Relaxed crystal structures

CoBe2 (P-62m), relaxed in r2SCAN:
{"group": "P-62m", "cell": {"a": 6.385, "c": 2.258}, "sites": [["Co", "1a", 0, 0, 0], ["Be", "3f", 0.3544, 0, 0], ["Be", "3g", 0.6862, 0, 0.5], ["Co", "2d", "1/3", "2/3", 0.5]]}

FeBe2 (P-62m), no spin, relaxed in r2SCAN:
{"group": "P-62m", "cell": {"a": 6.423, "c": 2.198}, "sites": [["Fe", "1a", 0, 0, 0], ["Be", "3f", 0.3543, 0, 0], ["Be", "3g", 0.6853, 0, 0.5], ["Fe", "2d", "1/3", "2/3", 0.5]]}

Co2Be6B (P-62m), relaxed in r2SCAN:
{"group": "P-62m", "cell": {"a": 6.135, "c": 2.273}, "sites": [["B", "1a", 0, 0, 0], ["Be", "3f", 0.3513, 0, 0], ["Be", "3g", 0.7197, 0, 0.5], ["Co", "2d", "1/3", "2/3", 0.5]]}

CoBeB (P-62m), relaxed in r2SCAN:
{"group": "P-62m", "cell": {"a": 5.503, "c": 2.649}, "sites": [["B", "1a", 0, 0, 0], ["Be", "3f", 0.3835, 0, 0], ["Co", "3g", 0.7232, 0, 0.5], ["B", "2d", "1/3", "2/3", 0.5]]}

Co3Be4B2 (P-62m), relaxed in r2SCAN:
{"group": "P-62m", "cell": {"a": 5.666, "c": 2.573}, "sites": [["Be", "1a", 0, 0, 0], ["Be", "3f", 0.3792, 0, 0], ["Co", "3g", 0.7007, 0, 0.5], ["B", "2d", "1/3", "2/3", 0.5]]}

CoBe6B2 (P-62m), relaxed in r2SCAN:
{"group": "P-62m", "cell": {"a": 5.929, "c": 2.289}, "sites": [["Co", "1a", 0, 0, 0], ["Be", "3f", 0.3704, 0, 0], ["Be", "3g", 0.6815, 0, 0.5], ["B", "2d", "1/3", "2/3", 0.5]]}

VCoB (P-62m), relaxed in PBEsol:
{"group": "P-62m", "cell": {"a": 5.609, "c": 3.05}, "sites": [["B", "1a", 0, 0, 0], ["V", "3f", 0.4138, 0, 0], ["Co", "3g", 0.7519, 0, 0.5], ["B", "2d", "1/3", "2/3", 0.5]]}

Co3Be3SiB2 (P-62m), relaxed in PBEsol:
{"group": "P-62m", "cell": {"a": 5.906, "c": 2.546}, "sites": [["Si", "1a", 0, 0, 0], ["Be", "3f", 0.3777, 0, 0], ["Co", "3g", 0.6819, 0, 0.5], ["B", "2d", "1/3", "2/3", 0.5]]}

Co3Be5B (P-62m), relaxed in r2SCAN:
{"group": "P-62m", "cell": {"a": 5.629, "c": 2.656}, "sites": [["B", "1a", 0, 0, 0], ["Co", "3f", 0.3705, 0, 0], ["Be", "3g", 0.7358, 0, 0.5], ["Be", "2d", "1/3", "2/3", 0.5]]}

CoBe2 (P-62m), relaxed in r2SCAN:
{"group": "P-62m", "cell": {"a": 5.915, "c": 2.46}, "sites": [["Be", "1a", 0, 0, 0], ["Co", "3f", 0.3644, 0, 0], ["Be", "3g", 0.7033, 0, 0.5], ["Be", "2d", "1/3", "2/3", 0.5]]}

Co3Be4B2 (P-62m), relaxed in r2SCAN:
{"group": "P-62m", "cell": {"a": 5.701, "c": 2.454}, "sites": [["Be", "1a", 0, 0, 0], ["Co", "3f", 0.3771, 0, 0], ["Be", "3g", 0.7011, 0, 0.5], ["B", "2d", "1/3", "2/3", 0.5]]}

Cr3CoBe3B2 (P-62m), relaxed in PBEsol:
{"group": "P-62m", "cell": {"a": 5.324, "c": 3.118}, "sites": [["Co", "1a", 0, 0, 0], ["Cr", "3f", 0.4272, 0, 0], ["Be", "3g", 0.7346, 0, 0.5], ["B", "2d", "1/3", "2/3", 0.5]]}

Ti3Co3BeB2 (P-62m), relaxed in PBEsol:
{"group": "P-62m", "cell": {"a": 5.813, "c": 3.149}, "sites": [["Be", "1a", 0, 0, 0], ["Ti", "3f", 0.4237, 0, 0], ["Co", "3g", 0.7495, 0, 0.5], ["B", "2d", "1/3", "2/3", 0.5]]}

V3CoBe3B2 (P-62m), relaxed in r2SCAN:
{"group": "P-62m", "cell": {"a": 5.35, "c": 3.335}, "sites": [["Co", "1a", 0, 0, 0], ["V", "3f", 0.4306, 0, 0], ["Be", "3g", 0.7444, 0, 0.5], ["B", "2d", "1/3", "2/3", 0.5]]}
